Relaxed crystal structures

Sn2Se3 (R-3m), relaxed in vdW-DF-cx:
{"group": "R-3m", "cell": {"a": 4.001, "c": 27.492}, "sites": [["Sn", "6c", 0, 0, 0.3993], ["Se", "3a", 0, 0, 0], ["Se", "6c", 0, 0, 0.2124]]}

Sn2S3 (R-3m), relaxed in vdW-DF-cx:
{"group": "R-3m", "cell": {"a": 3.855, "c": 26.442}, "sites": [["Sn", "6c", 0, 0, 0.3979], ["S", "3a", 0, 0, 0], ["S", "6c", 0, 0, 0.2167]]}

Ge2Se3 (P-3m1), relaxed in vdW-DF-cx:
{"group": "P-3m1", "cell": {"a": 3.725, "c": 9.038}, "sites": [["Ge", "2d", "1/3", "2/3", 0.1909], ["Se", "1a", 0, 0, 0], ["Se", "2d", "2/3", "1/3", 0.3493]]}

Si2Te3 (R-3m), relaxed in vdW-DF-cx:
{"group": "R-3m", "cell": {"a": 3.868, "c": 29.549}, "sites": [["Si", "6c", 0, 0, 0.3941], ["Te", "3a", 0, 0, 0], ["Te", "6c", 0, 0, 0.2204]]}

Ge2Se3 (P63/mmc), relaxed in vdW-DF-cx:
{"group": "P6_3/mmc", "cell": {"a": 3.697, "c": 18.721}, "sites": [["Ge", "4e", 0, 0, 0.1538], ["Se", "2c", "1/3", "2/3", 0.25], ["Se", "4f", "1/3", "2/3", 0.5784]]}

Ge2S3 (P63/mmc), relaxed in vdW-DF-cx:
{"group": "P6_3/mmc", "cell": {"a": 3.514, "c": 18.018}, "sites": [["Ge", "4e", 0, 0, 0.1545], ["S", "2c", "1/3", "2/3", 0.25], ["S", "4f", "1/3", "2/3", 0.582]]}

Sn2S3 (P63/mmc), relaxed in vdW-DF-cx:
{"group": "P6_3/mmc", "cell": {"a": 3.779, "c": 18.59}, "sites": [["Sn", "4f", "1/3", "2/3", 0.1503], ["S", "2b", 0, 0, 0.25], ["S", "4f", "1/3", "2/3", 0.5744]]}

Si2Te3 (P63/mmc), relaxed in vdW-DF-cx:
{"group": "P6_3/mmc", "cell": {"a": 3.865, "c": 20.04}, "sites": [["Si", "4e", 0, 0, 0.1577], ["Te", "2c", "1/3", "2/3", 0.25], ["Te", "4f", "1/3", "2/3", 0.5828]]}

Pb2S3 (R-3m), relaxed in vdW-DF-cx:
{"group": "R-3m", "cell": {"a": 4.041, "c": 25.411}, "sites": [["Pb", "6c", 0, 0, 0.4038], ["S", "3a", 0, 0, 0], ["S", "6c", 0, 0, 0.2064]]}
